Relaxed structures: Fd-3m YIr2(110) on Pnma Sb2S3(101)

3 cells of YIr2(110) on 2 of Sb2S3(101), with [001] along [010]; the film is strained by +2.2% and +0.5% in the plane and −1.2% along its normal. The learned potential PET-MAD placed the film on the substrate, for up to three pairs of terminations. DFT then relaxed up to 6 Å on each side of the interface, with the rest of the substrate held and the rest of the film rigid, and the same atoms of each slab alone.

The interface (60 Ir, 72 S, 48 Sb and 30 Y atoms), relaxed in r2SCAN+rVV10:
210
Lattice="7.6777 0 0 0 16.0262 0 0 0 50.4" pbc="T T F"
S 2.878 14.323 6.791
S 6.717 14.323 6.791
S 0.963 11.507 8.11
S 4.802 11.507 8.11
Sb 0.959 13.998 8.368
Sb 4.797 13.998 8.368
S 0.954 8.05 8.508
S 4.793 8.05 8.508
Sb 2.872 6.458 8.861
Sb 6.711 6.458 8.861
Sb 2.887 10.725 9.802
Sb 6.726 10.725 9.802
S 0.957 4.126 9.879
S 4.796 4.126 9.879
Sb 2.879 2.115 10.361
Sb 6.718 2.115 10.361
S 2.88 12.975 10.761
S 6.719 12.975 10.761
S 0.958 0.448 11.146
S 4.797 0.448 11.146
S 2.874 6.793 11.321
S 6.713 6.793 11.321
S 0.963 10.221 11.887
S 4.802 10.221 11.887
Sb 0.95 5.087 12.141
Sb 4.789 5.087 12.141
S 2.881 3.066 12.618
S 6.72 3.066 12.618
Sb 0.956 12.537 12.72
Sb 4.795 12.537 12.72
Sb 0.96 0.814 13.657
Sb 4.799 0.814 13.657
S 2.879 15.173 13.796
S 6.718 15.173 13.796
Sb 2.879 9.296 14.116
Sb 6.718 9.296 14.116
S 2.879 11.801 14.442
S 6.718 11.801 14.442
S 2.879 6.206 14.769
S 6.718 6.206 14.769
S 0.96 9.19 15.786
S 4.799 9.19 15.786
S 0.96 3.594 16.113
S 4.799 3.594 16.113
Sb 0.96 6.1 16.439
Sb 4.799 6.1 16.439
S 0.96 0.222 16.759
S 4.799 0.222 16.759
Sb 2.879 14.581 16.898
Sb 6.718 14.581 16.898
Sb 2.879 2.832 17.822
Sb 6.718 2.832 17.822
S 0.96 12.333 17.905
S 4.799 12.333 17.905
Sb 2.879 10.304 18.374
Sb 6.718 10.304 18.374
S 2.879 5.137 18.706
S 6.718 5.137 18.706
S 0.96 8.61 19.17
S 4.799 8.61 19.17
S 2.879 14.956 19.397
S 6.718 14.956 19.397
S 0.96 2.402 19.86
S 4.799 2.402 19.86
Sb 0.96 13.263 20.193
Sb 4.799 13.263 20.193
Sb 0.96 4.708 20.744
Sb 4.799 4.708 20.744
S 2.879 11.233 20.662
S 6.718 11.233 20.662
Sb 0.96 8.985 21.669
Sb 4.799 8.985 21.669
S 2.879 7.317 21.808
S 6.718 7.317 21.808
Sb 2.879 1.44 22.128
Sb 6.718 1.44 22.128
S 2.879 3.946 22.454
S 6.718 3.946 22.454
S 2.879 14.377 22.78
S 6.718 14.377 22.78
S 0.96 1.334 23.798
S 4.799 1.334 23.798
S 0.96 11.765 24.124
S 4.799 11.765 24.124
Sb 0.96 14.271 24.45
Sb 4.799 14.271 24.45
S 0.96 8.393 24.77
S 4.799 8.393 24.77
Sb 2.879 6.726 24.909
Sb 6.718 6.726 24.909
Sb 6.764 11.027 25.683
S 4.702 4.303 25.806
Sb 2.863 10.881 25.92
Sb 3.208 2.324 26.193
S 6.722 13.243 26.734
S 2.899 13.227 26.806
S 6.559 6.398 27.446
S 2.792 7.207 27.388
S 1.889 3.963 27.457
Sb 6.955 2.68 27.739
S 1.026 10.322 27.651
S 4.83 1.296 27.777
S 4.719 10.549 27.762
Sb 4.06 5.199 28.055
S 0.605 0.679 28.155
Sb 0.741 12.495 28.808
Sb 4.431 12.97 28.918
Sb 6.704 8.241 29.227
Sb 3.831 8.956 29.412
S 2.78 14.773 29.62
S 6.801 3.614 30.208
Sb 0.994 5.509 30.352
S 6.849 11.213 30.385
S 2.718 11.779 30.511
S 6.919 14.461 30.549
Sb 1.073 0.929 30.581
S 2.877 2.693 30.633
Sb 5.084 0.429 30.714
S 1.303 8.46 31.038
S 4.751 7.034 31.485
Ir 6.96 7.181 31.723
Ir 6.786 2.02 31.935
Ir 2.91 15.37 31.888
Ir 3.008 10.023 31.966
Ir 2.766 4.497 32.055
Ir 6.58 12.739 32.068
Y 7.563 9.955 32.858
Y 2.118 12.653 32.994
Y 7.648 15.299 33.119
Y 7.677 4.587 33.216
Y 2.08 7.245 33.24
Ir 4.848 8.599 33.17
Ir 4.888 0.566 33.345
Y 2.159 1.952 33.285
Ir 4.821 5.789 33.305
Ir 4.879 11.241 33.338
Ir 4.742 13.908 33.384
Ir 4.934 3.244 33.456
Ir 6.844 7.258 34.549
Ir 6.853 1.875 34.593
Ir 2.926 9.842 34.569
Ir 6.889 12.625 34.573
Ir 2.917 15.332 34.589
Ir 2.961 4.568 34.655
Y 4.004 7.258 35.833
Y 5.897 9.947 35.808
Ir 1.047 11.246 35.811
Y 3.891 12.561 35.834
Ir 1.024 0.553 35.938
Y 3.971 1.916 35.939
Ir 1.047 3.23 35.888
Y 5.881 4.571 35.923
Ir 1.019 5.908 35.892
Ir 1.021 8.592 35.855
Ir 1.065 13.929 35.877
Y 5.831 15.222 35.872
Ir 6.808 1.914 37.194
Ir 2.971 4.583 37.192
Ir 6.808 7.256 37.194
Ir 2.971 9.925 37.192
Ir 6.808 12.598 37.194
Ir 2.971 15.267 37.192
Ir 4.886 0.579 38.507
Y 2.006 1.915 38.508
Ir 4.891 3.253 38.508
Y 0.096 4.586 38.507
Ir 4.886 5.921 38.507
Y 2.006 7.257 38.508
Ir 4.891 8.595 38.508
Y 0.096 9.928 38.507
Ir 4.886 11.263 38.507
Y 2.006 12.599 38.508
Ir 4.891 13.937 38.508
Y 0.096 15.27 38.507
Ir 6.826 1.91 39.858
Ir 2.954 4.583 39.858
Ir 6.826 7.252 39.858
Ir 2.954 9.925 39.858
Ir 6.826 12.595 39.858
Ir 2.954 15.268 39.858
Y 3.949 1.912 41.041
Y 5.832 4.584 41.041
Y 3.949 7.254 41.041
Y 5.832 9.926 41.041
Y 3.949 12.596 41.041
Y 5.832 15.268 41.041
Ir 1.052 0.578 41.131
Ir 1.053 3.249 41.134
Ir 1.052 5.92 41.131
Ir 1.053 8.591 41.134
Ir 1.052 11.262 41.131
Ir 1.053 13.933 41.134
Ir 6.898 1.913 42.561
Ir 2.89 4.581 42.56
Ir 6.898 7.255 42.561
Ir 2.89 9.923 42.56
Ir 6.898 12.597 42.561
Ir 2.89 15.265 42.56
Ir 4.891 0.579 43.471
Ir 4.894 3.248 43.474
Ir 4.891 5.92 43.471
Ir 4.894 8.59 43.474
Ir 4.891 11.263 43.471
Ir 4.894 13.932 43.474
Y 2.166 1.916 43.656
Y 7.617 4.589 43.653
Y 2.166 7.258 43.656
Y 7.617 9.931 43.653
Y 2.166 12.6 43.656
Y 7.617 15.273 43.653

The strained slab of Fd-3m YIr2(110) alone (60 Ir and 30 Y atoms), relaxed in r2SCAN+rVV10:
90
Lattice="7.6777 0 0 0 16.0262 0 0 0 25.6" pbc="T T F"
Ir 6.868 1.908 7.017
Ir 2.89 4.582 7.014
Ir 6.868 7.25 7.017
Ir 2.89 9.924 7.014
Ir 6.868 12.592 7.017
Ir 2.89 15.266 7.014
Y 2.084 1.91 7.962
Y 7.663 4.581 7.963
Y 2.084 7.252 7.962
Y 7.663 9.923 7.963
Y 2.084 12.594 7.962
Y 7.663 15.265 7.963
Ir 4.876 0.576 8.242
Ir 4.874 3.245 8.242
Ir 4.876 5.918 8.242
Ir 4.874 8.587 8.242
Ir 4.876 11.26 8.242
Ir 4.874 13.929 8.242
Ir 6.834 1.912 9.53
Ir 2.915 4.582 9.527
Ir 6.834 7.254 9.53
Ir 2.915 9.924 9.527
Ir 6.834 12.596 9.53
Ir 2.915 15.266 9.527
Ir 1.039 0.579 10.795
Y 3.912 1.912 10.763
Ir 1.036 3.248 10.793
Y 5.837 4.583 10.763
Ir 1.039 5.921 10.795
Y 3.912 7.254 10.763
Ir 1.036 8.59 10.793
Y 5.837 9.926 10.763
Ir 1.039 11.263 10.795
Y 3.912 12.596 10.763
Ir 1.036 13.932 10.793
Y 5.837 15.268 10.763
Ir 6.793 1.913 12.133
Ir 2.956 4.582 12.131
Ir 6.793 7.255 12.133
Ir 2.956 9.924 12.131
Ir 6.793 12.598 12.133
Ir 2.956 15.266 12.131
Ir 4.871 0.578 13.446
Y 1.992 1.914 13.447
Ir 4.876 3.252 13.447
Y 0.081 4.585 13.446
Ir 4.871 5.92 13.446
Y 1.992 7.256 13.447
Ir 4.876 8.594 13.447
Y 0.081 9.927 13.446
Ir 4.871 11.262 13.446
Y 1.992 12.598 13.447
Ir 4.876 13.936 13.447
Y 0.081 15.269 13.446
Ir 6.811 1.909 14.797
Ir 2.939 4.582 14.797
Ir 6.811 7.252 14.797
Ir 2.939 9.925 14.797
Ir 6.811 12.594 14.797
Ir 2.939 15.267 14.797
Y 3.934 1.911 15.98
Y 5.817 4.583 15.98
Y 3.934 7.253 15.98
Y 5.817 9.925 15.98
Y 3.934 12.595 15.98
Y 5.817 15.267 15.98
Ir 1.037 0.578 16.07
Ir 1.038 3.248 16.073
Ir 1.037 5.92 16.07
Ir 1.038 8.59 16.073
Ir 1.037 11.262 16.07
Ir 1.038 13.932 16.073
Ir 6.883 1.912 17.5
Ir 2.875 4.58 17.5
Ir 6.883 7.254 17.5
Ir 2.875 9.922 17.5
Ir 6.883 12.596 17.5
Ir 2.875 15.265 17.5
Ir 4.876 0.578 18.41
Ir 4.879 3.247 18.413
Ir 4.876 5.92 18.41
Ir 4.879 8.589 18.413
Ir 4.876 11.262 18.41
Ir 4.879 13.931 18.413
Y 2.151 1.915 18.595
Y 7.602 4.588 18.592
Y 2.151 7.257 18.595
Y 7.602 9.93 18.592
Y 2.151 12.599 18.595
Y 7.602 15.272 18.592

The interface (60 Ir, 72 S, 48 Sb and 30 Y atoms), relaxed in r2SCAN+rVV10:
210
Lattice="7.6777 0 0 0 16.0262 0 0 0 51.2" pbc="T T F"
S 2.878 14.323 6.725
S 6.717 14.323 6.725
S 0.963 11.507 8.045
S 4.802 11.507 8.045
Sb 0.959 13.998 8.302
Sb 4.797 13.998 8.302
S 0.954 8.05 8.443
S 4.793 8.05 8.443
Sb 2.872 6.458 8.795
Sb 6.711 6.458 8.795
Sb 2.887 10.725 9.736
Sb 6.726 10.725 9.736
S 0.957 4.126 9.813
S 4.796 4.126 9.813
Sb 2.879 2.115 10.296
Sb 6.718 2.115 10.296
S 2.88 12.975 10.696
S 6.719 12.975 10.696
S 0.958 0.448 11.081
S 4.797 0.448 11.081
S 2.874 6.793 11.256
S 6.713 6.793 11.256
S 0.963 10.221 11.821
S 4.802 10.221 11.821
Sb 0.95 5.087 12.075
Sb 4.789 5.087 12.075
S 2.881 3.066 12.553
S 6.72 3.066 12.553
Sb 0.956 12.537 12.655
Sb 4.795 12.537 12.655
Sb 0.96 0.814 13.591
Sb 4.799 0.814 13.591
S 2.879 15.173 13.73
S 6.718 15.173 13.73
Sb 2.879 9.296 14.051
Sb 6.718 9.296 14.051
S 2.879 11.801 14.377
S 6.718 11.801 14.377
S 2.879 6.206 14.703
S 6.718 6.206 14.703
S 0.96 9.19 15.72
S 4.799 9.19 15.72
S 0.96 3.594 16.047
S 4.799 3.594 16.047
Sb 0.96 6.1 16.373
Sb 4.799 6.1 16.373
S 0.96 0.222 16.693
S 4.799 0.222 16.693
Sb 2.879 14.581 16.832
Sb 6.718 14.581 16.832
Sb 2.879 2.832 17.756
Sb 6.718 2.832 17.756
S 0.96 12.333 17.839
S 4.799 12.333 17.839
Sb 2.879 10.304 18.308
Sb 6.718 10.304 18.308
S 2.879 5.137 18.641
S 6.718 5.137 18.641
S 0.96 8.61 19.104
S 4.799 8.61 19.104
S 2.879 14.956 19.331
S 6.718 14.956 19.331
S 0.96 2.402 19.794
S 4.799 2.402 19.794
Sb 0.96 13.263 20.127
Sb 4.799 13.263 20.127
S 2.879 11.233 20.596
S 6.718 11.233 20.596
Sb 0.96 4.708 20.679
Sb 4.799 4.708 20.679
Sb 0.96 8.985 21.603
Sb 4.799 8.985 21.603
S 2.879 7.317 21.742
S 6.718 7.317 21.742
Sb 2.879 1.44 22.062
Sb 6.718 1.44 22.062
S 2.879 3.946 22.388
S 6.718 3.946 22.388
S 2.879 14.377 22.715
S 6.718 14.377 22.715
S 0.96 1.334 23.732
S 4.799 1.334 23.732
S 0.96 11.765 24.059
S 4.799 11.765 24.059
Sb 0.96 14.271 24.385
Sb 4.799 14.271 24.385
S 0.96 8.393 24.705
S 4.799 8.393 24.705
Sb 2.879 6.726 24.844
Sb 6.718 6.726 24.844
Sb 2.998 10.957 25.677
S 4.765 4.381 25.839
Sb 6.818 10.872 25.85
S 0.899 4.668 25.959
Sb 6.744 1.937 26.5
Sb 3.033 2.556 26.52
S 2.908 13.277 26.58
S 6.793 13.234 26.787
S 6.621 7.272 27.277
S 3.039 7.215 27.384
S 4.752 0.905 27.473
S 0.713 0.562 27.632
S 4.761 10.572 27.711
S 0.92 10.207 27.841
Sb 4.846 5.547 28.023
Sb 1.049 5.578 28.201
Sb 4.848 12.908 28.36
S 2.799 3.69 28.707
Sb 1.087 12.357 29.002
S 7.148 3.635 29.543
Sb 7.527 8.572 30.05
Sb 0.591 1.388 30.132
S 6.629 11.896 30.299
Sb 4.041 9.239 30.551
Sb 4.815 2.19 30.801
S 5.589 6.5 30.94
S 2.724 11.485 30.86
S 0.502 14.593 30.864
S 4.202 15.229 31.269
Ir 6.394 16.014 31.366
Ir 6.192 4.354 31.566
Ir 6.263 10.074 31.665
S 1.768 7.092 31.864
Y 7.01 12.892 32.767
Y 1.482 4.607 32.915
Ir 4.426 6.032 32.896
Y 1.56 9.979 32.877
Ir 4.221 0.784 33.01
Y 7.078 7.35 33.079
Ir 4.334 8.764 33.1
Ir 4.241 13.967 33.098
Y 1.585 15.457 33.06
Y 7.05 1.989 33.176
Ir 4.257 3.397 33.227
Ir 4.381 11.434 33.18
Ir 6.234 4.708 34.294
Ir 2.441 7.29 34.269
Ir 6.325 10.038 34.267
Ir 2.41 12.735 34.342
Ir 6.189 15.409 34.299
Ir 2.379 2.033 34.38
Ir 0.484 11.363 35.521
Ir 0.427 0.668 35.635
Ir 0.431 3.352 35.607
Ir 0.455 6.026 35.61
Y 5.216 7.318 35.642
Ir 0.509 8.673 35.611
Y 3.361 10.027 35.614
Ir 0.405 14.01 35.56
Y 3.39 15.347 35.646
Y 5.209 2.03 35.714
Y 3.285 4.706 35.653
Y 5.339 12.643 35.664
Ir 6.18 4.7 36.881
Ir 2.417 7.351 36.916
Ir 6.232 9.963 36.886
Ir 2.373 12.723 36.93
Ir 6.182 15.332 36.882
Ir 2.355 1.999 36.956
Ir 4.304 0.672 38.237
Y 7.187 2.005 38.236
Ir 4.3 3.339 38.236
Y 1.42 4.676 38.237
Ir 4.304 6.014 38.237
Y 7.187 7.347 38.236
Ir 4.3 8.681 38.236
Y 1.42 10.018 38.237
Ir 4.304 11.356 38.237
Y 7.187 12.689 38.236
Ir 4.3 14.024 38.236
Y 1.42 15.36 38.237
Ir 6.236 4.67 39.52
Ir 6.236 10.012 39.52
Ir 6.236 15.354 39.52
Ir 2.374 2.002 39.589
Ir 2.374 7.345 39.589
Ir 2.374 12.687 39.589
Y 5.26 2.002 40.835
Y 3.318 4.672 40.833
Y 5.26 7.344 40.835
Y 3.318 10.014 40.833
Y 5.26 12.686 40.835
Y 3.318 15.356 40.833
Ir 0.457 0.684 40.893
Ir 0.456 3.323 40.888
Ir 0.457 6.026 40.893
Ir 0.456 8.665 40.888
Ir 0.457 11.368 40.893
Ir 0.456 14.007 40.888
Ir 6.231 4.674 42.097
Ir 6.231 10.017 42.097
Ir 6.231 15.358 42.097
Ir 2.314 1.997 42.333
Ir 2.314 7.339 42.333
Ir 2.314 12.681 42.333
Ir 4.291 0.655 43.294
Ir 4.295 3.34 43.291
Ir 4.291 5.997 43.294
Ir 4.295 8.682 43.291
Ir 4.291 11.339 43.294
Ir 4.295 14.024 43.291
Y 1.451 4.669 43.511
Y 1.451 10.011 43.511
Y 1.451 15.353 43.511
Y 6.958 1.997 43.662
Y 6.958 7.339 43.662
Y 6.958 12.681 43.662
Ir 6.358 4.667 44.616
Ir 6.358 10.009 44.616
Ir 6.358 15.351 44.616

The strained slab of Fd-3m YIr2(110) alone (60 Ir and 30 Y atoms), relaxed in r2SCAN+rVV10:
90
Lattice="7.6777 0 0 0 16.0262 0 0 0 25.92" pbc="T T F"
Ir 6.289 4.672 6.589
Ir 6.289 10.014 6.589
Ir 6.29 15.356 6.589
Y 6.873 2.001 7.551
Y 6.872 7.343 7.551
Y 6.873 12.685 7.551
Y 1.361 4.672 7.739
Y 1.361 10.014 7.739
Y 1.361 15.356 7.739
Ir 4.238 0.659 7.893
Ir 4.238 3.343 7.893
Ir 4.238 6.001 7.893
Ir 4.238 8.685 7.893
Ir 4.238 11.343 7.893
Ir 4.238 14.027 7.893
Ir 2.289 2.001 8.952
Ir 2.29 7.343 8.953
Ir 2.29 12.685 8.952
Ir 6.144 4.67 9.111
Ir 6.144 10.012 9.111
Ir 6.144 15.354 9.112
Ir 0.376 0.684 10.321
Ir 0.378 3.319 10.322
Ir 0.376 6.026 10.321
Ir 0.378 8.662 10.322
Ir 0.376 11.368 10.321
Ir 0.378 14.004 10.322
Y 5.193 2.002 10.363
Y 3.271 4.673 10.354
Y 5.193 7.344 10.363
Y 3.271 10.015 10.354
Y 5.193 12.686 10.363
Y 3.271 15.357 10.354
Ir 2.321 2.001 11.621
Ir 2.321 7.343 11.621
Ir 2.321 12.685 11.621
Ir 6.154 4.674 11.661
Ir 6.154 10.016 11.661
Ir 6.154 15.358 11.661
Ir 4.233 0.669 12.965
Y 7.116 2.002 12.964
Ir 4.229 3.337 12.964
Y 1.349 4.674 12.965
Ir 4.233 6.011 12.965
Y 7.116 7.345 12.964
Ir 4.229 8.679 12.964
Y 1.349 10.016 12.965
Ir 4.233 11.353 12.965
Y 7.116 12.687 12.964
Ir 4.229 14.021 12.964
Y 1.349 15.358 12.965
Ir 6.165 4.668 14.248
Ir 6.165 10.01 14.248
Ir 6.165 15.352 14.248
Ir 2.303 2 14.317
Ir 2.303 7.342 14.317
Ir 2.303 12.684 14.317
Ir 0.386 0.681 15.622
Y 5.189 2 15.563
Ir 0.385 3.321 15.616
Y 3.247 4.67 15.561
Ir 0.386 6.023 15.622
Y 5.189 7.342 15.563
Ir 0.385 8.663 15.616
Y 3.247 10.012 15.561
Ir 0.386 11.365 15.622
Y 5.189 12.684 15.563
Ir 0.385 14.005 15.616
Y 3.247 15.354 15.561
Ir 6.16 4.672 16.825
Ir 6.16 10.014 16.825
Ir 6.16 15.356 16.825
Ir 2.243 1.994 17.061
Ir 2.243 7.337 17.061
Ir 2.243 12.679 17.061
Ir 4.22 0.653 18.023
Ir 4.224 3.337 18.02
Ir 4.22 5.995 18.023
Ir 4.224 8.679 18.02
Ir 4.22 11.337 18.023
Ir 4.224 14.021 18.02
Y 1.38 4.667 18.239
Y 1.38 10.009 18.239
Y 1.38 15.351 18.239
Y 6.887 1.995 18.39
Y 6.887 7.337 18.39
Y 6.887 12.679 18.39
Ir 6.287 4.665 19.344
Ir 6.287 10.007 19.344
Ir 6.287 15.349 19.344

The interface (60 Ir, 72 S, 48 Sb and 30 Y atoms), relaxed in r2SCAN+rVV10:
210
Lattice="7.6777 0 0 0 16.0262 0 0 0 50.4" pbc="T T F"
S 2.878 14.323 6.517
S 6.717 14.323 6.517
S 0.963 11.507 7.837
S 4.802 11.507 7.837
Sb 0.959 13.998 8.095
Sb 4.797 13.998 8.095
S 0.954 8.05 8.235
S 4.793 8.05 8.235
Sb 2.872 6.458 8.588
Sb 6.711 6.458 8.588
Sb 2.887 10.725 9.529
Sb 6.726 10.725 9.529
S 0.957 4.126 9.605
S 4.796 4.126 9.605
Sb 2.879 2.115 10.088
Sb 6.718 2.115 10.088
S 2.88 12.975 10.488
S 6.719 12.975 10.488
S 0.958 0.448 10.873
S 4.797 0.448 10.873
S 2.874 6.793 11.048
S 6.713 6.793 11.048
S 0.963 10.221 11.614
S 4.802 10.221 11.614
Sb 0.95 5.087 11.868
Sb 4.789 5.087 11.868
S 2.881 3.066 12.345
S 6.72 3.066 12.345
Sb 0.956 12.537 12.447
Sb 4.795 12.537 12.447
Sb 0.96 0.814 13.384
Sb 4.799 0.814 13.384
S 2.879 15.173 13.523
S 6.718 15.173 13.523
Sb 2.879 9.296 13.843
Sb 6.718 9.296 13.843
S 2.879 11.801 14.169
S 6.718 11.801 14.169
S 2.879 6.206 14.496
S 6.718 6.206 14.496
S 0.96 9.19 15.513
S 4.799 9.19 15.513
S 0.96 3.594 15.84
S 4.799 3.594 15.84
Sb 0.96 6.1 16.165
Sb 4.799 6.1 16.165
S 0.96 0.222 16.486
S 4.799 0.222 16.486
Sb 2.879 14.581 16.625
Sb 6.718 14.581 16.625
Sb 2.879 2.832 17.549
Sb 6.718 2.832 17.549
S 0.96 12.333 17.631
S 4.799 12.333 17.631
Sb 2.879 10.304 18.101
Sb 6.718 10.304 18.101
S 2.879 5.137 18.433
S 6.718 5.137 18.433
S 0.96 8.61 18.896
S 4.799 8.61 18.896
S 2.879 14.956 19.124
S 6.718 14.956 19.124
S 0.96 2.402 19.587
S 4.799 2.402 19.587
Sb 0.96 13.263 19.919
Sb 4.799 13.263 19.919
S 2.879 11.233 20.389
S 6.718 11.233 20.389
Sb 0.96 4.708 20.471
Sb 4.799 4.708 20.471
Sb 0.96 8.985 21.395
Sb 4.799 8.985 21.395
S 2.879 7.317 21.534
S 6.718 7.317 21.534
Sb 2.879 1.44 21.855
Sb 6.718 1.44 21.855
S 2.879 3.946 22.18
S 6.718 3.946 22.18
S 2.879 14.377 22.507
S 6.718 14.377 22.507
S 0.96 1.334 23.524
S 4.799 1.334 23.524
S 0.96 11.765 23.851
S 4.799 11.765 23.851
Sb 0.96 14.271 24.177
Sb 4.799 14.271 24.177
S 0.96 8.393 24.497
S 4.799 8.393 24.497
Sb 2.879 6.726 24.636
Sb 6.718 6.726 24.636
Sb 6.597 10.923 25.415
Sb 2.743 10.948 25.525
S 1.001 4.51 25.663
S 4.709 4.576 25.712
Sb 6.742 2.021 26.194
S 2.888 13.324 26.376
S 6.717 13.272 26.442
Sb 2.877 2.127 26.552
S 4.833 0.49 26.994
S 0.92 0.631 27.168
S 2.818 7.094 27.208
S 6.716 7.11 27.164
S 1.002 10.483 27.519
S 4.804 10.637 27.477
Sb 0.767 5.391 27.886
Sb 4.779 5.184 28.05
Sb 4.802 13.039 28.047
S 6.645 3.354 28.329
S 2.988 3.324 28.789
Sb 2.687 9.142 28.752
Sb 0.951 13.241 28.962
Sb 6.522 9.529 29.689
S 6.732 12.001 30.167
S 6.99 15.034 30.161
S 2.447 15.243 30.181
Sb 4.797 0.376 30.262
S 2.573 11.733 30.322
S 1.117 8.021 30.489
S 4.763 7.737 30.562
Sb 7.65 2.926 30.92
Y 3.081 2.963 32.01
Y 0.791 0.125 32.136
Ir 5.646 9.501 32.131
Y 0.725 5.689 32.192
Y 0.753 10.864 32.182
Y 3.13 13.577 32.214
Ir 5.741 14.868 32.286
Ir 5.677 1.614 32.351
Ir 5.796 4.276 32.415
Ir 5.635 6.78 32.399
Y 2.931 8.23 32.433
Ir 5.765 12.111 32.412
Ir 3.756 5.441 33.508
Ir 3.86 0.188 33.561
Ir 7.66 2.823 33.625
Ir 7.5 8.189 33.576
Ir 3.869 10.837 33.588
Ir 7.625 13.509 33.552
Ir 1.904 1.485 34.805
Ir 1.866 4.156 34.831
Ir 1.804 6.818 34.785
Ir 1.802 9.541 34.798
Ir 1.892 12.167 34.771
Ir 1.89 14.862 34.772
Y 6.668 0.172 34.864
Y 4.72 2.835 34.877
Y 4.774 8.139 34.944
Y 6.661 10.839 34.905
Y 4.77 13.519 34.926
Y 6.701 5.44 34.969
Ir 3.825 0.156 36.132
Ir 3.792 5.508 36.12
Ir 3.8 10.825 36.146
Ir 7.654 13.505 36.116
Ir 7.664 2.794 36.184
Ir 7.622 8.167 36.157
Y 0.926 0.146 37.483
Ir 5.717 1.481 37.482
Y 2.837 2.817 37.484
Ir 5.721 4.155 37.484
Y 0.926 5.488 37.483
Ir 5.717 6.823 37.482
Y 2.837 8.159 37.484
Ir 5.721 9.497 37.484
Y 0.926 10.83 37.483
Ir 5.717 12.165 37.482
Y 2.837 13.501 37.484
Ir 5.721 14.839 37.484
Ir 3.8 0.145 38.795
Ir 7.64 2.814 38.793
Ir 3.8 5.487 38.795
Ir 7.64 8.156 38.793
Ir 3.8 10.829 38.795
Ir 7.64 13.498 38.793
Y 6.679 0.145 40.164
Ir 1.881 1.482 40.158
Y 4.76 2.815 40.164
Ir 1.883 4.152 40.159
Y 6.679 5.487 40.164
Ir 1.881 6.824 40.158
Y 4.76 8.157 40.164
Ir 1.883 9.494 40.159
Y 6.679 10.829 40.164
Ir 1.881 12.166 40.158
Y 4.76 13.499 40.164
Ir 1.883 14.836 40.159
Ir 3.77 0.141 41.42
Ir 7.665 2.818 41.411
Ir 3.77 5.484 41.42
Ir 7.665 8.16 41.411
Ir 3.77 10.826 41.42
Ir 7.665 13.502 41.411
Ir 5.728 1.476 42.712
Ir 5.717 4.146 42.716
Ir 5.728 6.818 42.712
Ir 5.717 9.488 42.716
Ir 5.728 12.161 42.712
Ir 5.717 14.83 42.716
Y 0.823 0.138 42.973
Y 2.935 2.81 42.971
Y 0.823 5.48 42.973
Y 2.935 8.152 42.971
Y 0.823 10.822 42.973
Y 2.935 13.494 42.971
Ir 3.722 0.142 43.924
Ir 0.069 2.807 43.919
Ir 3.722 5.484 43.924
Ir 0.069 8.149 43.919
Ir 3.722 10.826 43.924
Ir 0.069 13.491 43.919

The strained slab of Fd-3m YIr2(110) alone (60 Ir and 30 Y atoms), relaxed in r2SCAN+rVV10:
90
Lattice="7.6777 0 0 0 16.0262 0 0 0 25.6" pbc="T T F"
Y 0.741 0.162 7.039
Y 2.976 2.833 7.039
Y 0.742 5.503 7.039
Y 2.976 8.175 7.039
Y 0.743 10.846 7.04
Y 2.976 13.517 7.039
Ir 5.697 1.497 7.148
Ir 5.698 4.168 7.148
Ir 5.697 6.839 7.148
Ir 5.698 9.511 7.148
Ir 5.697 12.181 7.148
Ir 5.698 14.852 7.148
Ir 7.665 2.832 8.15
Ir 7.665 8.174 8.149
Ir 7.665 13.516 8.149
Ir 3.731 0.161 8.15
Ir 3.731 5.503 8.15
Ir 3.73 10.845 8.15
Ir 1.859 1.498 9.529
Ir 1.858 4.169 9.528
Ir 1.86 6.84 9.529
Ir 1.858 9.511 9.528
Ir 1.859 12.182 9.529
Ir 1.857 14.853 9.528
Y 6.627 0.162 9.614
Y 4.769 2.833 9.614
Y 6.627 5.504 9.614
Y 4.769 8.175 9.614
Y 6.627 10.846 9.614
Y 4.769 13.517 9.614
Ir 3.8 0.161 10.787
Ir 7.593 2.833 10.785
Ir 3.8 5.503 10.787
Ir 7.593 8.174 10.785
Ir 3.8 10.845 10.787
Ir 7.593 13.517 10.785
Y 0.904 0.162 12.155
Ir 5.695 1.497 12.155
Y 2.815 2.833 12.156
Ir 5.699 4.171 12.156
Y 0.904 5.504 12.155
Ir 5.695 6.839 12.155
Y 2.815 8.175 12.156
Ir 5.699 9.513 12.156
Y 0.904 10.846 12.155
Ir 5.695 12.181 12.155
Y 2.815 13.517 12.156
Ir 5.699 14.855 12.156
Ir 3.778 0.162 13.467
Ir 7.618 2.83 13.465
Ir 3.778 5.503 13.467
Ir 7.618 8.172 13.465
Ir 3.778 10.846 13.467
Ir 7.618 13.515 13.465
Y 6.657 0.161 14.836
Ir 1.86 1.499 14.83
Y 4.738 2.831 14.836
Ir 1.861 4.168 14.831
Y 6.657 5.503 14.836
Ir 1.86 6.841 14.83
Y 4.738 8.173 14.836
Ir 1.861 9.51 14.831
Y 6.657 10.845 14.836
Ir 1.86 12.183 14.83
Y 4.738 13.515 14.836
Ir 1.861 14.852 14.831
Ir 3.748 0.158 16.092
Ir 7.643 2.834 16.083
Ir 3.748 5.5 16.092
Ir 7.643 8.176 16.083
Ir 3.748 10.842 16.092
Ir 7.643 13.518 16.083
Ir 5.706 1.493 17.384
Ir 5.695 4.162 17.388
Ir 5.706 6.835 17.384
Ir 5.695 9.504 17.388
Ir 5.706 12.177 17.384
Ir 5.695 14.846 17.388
Y 0.801 0.154 17.645
Y 2.913 2.826 17.643
Y 0.801 5.496 17.645
Y 2.913 8.168 17.643
Y 0.801 10.838 17.645
Y 2.913 13.51 17.643
Ir 3.7 0.158 18.596
Ir 0.047 2.823 18.591
Ir 3.7 5.5 18.596
Ir 0.047 8.165 18.591
Ir 3.7 10.842 18.596
Ir 0.047 13.507 18.591
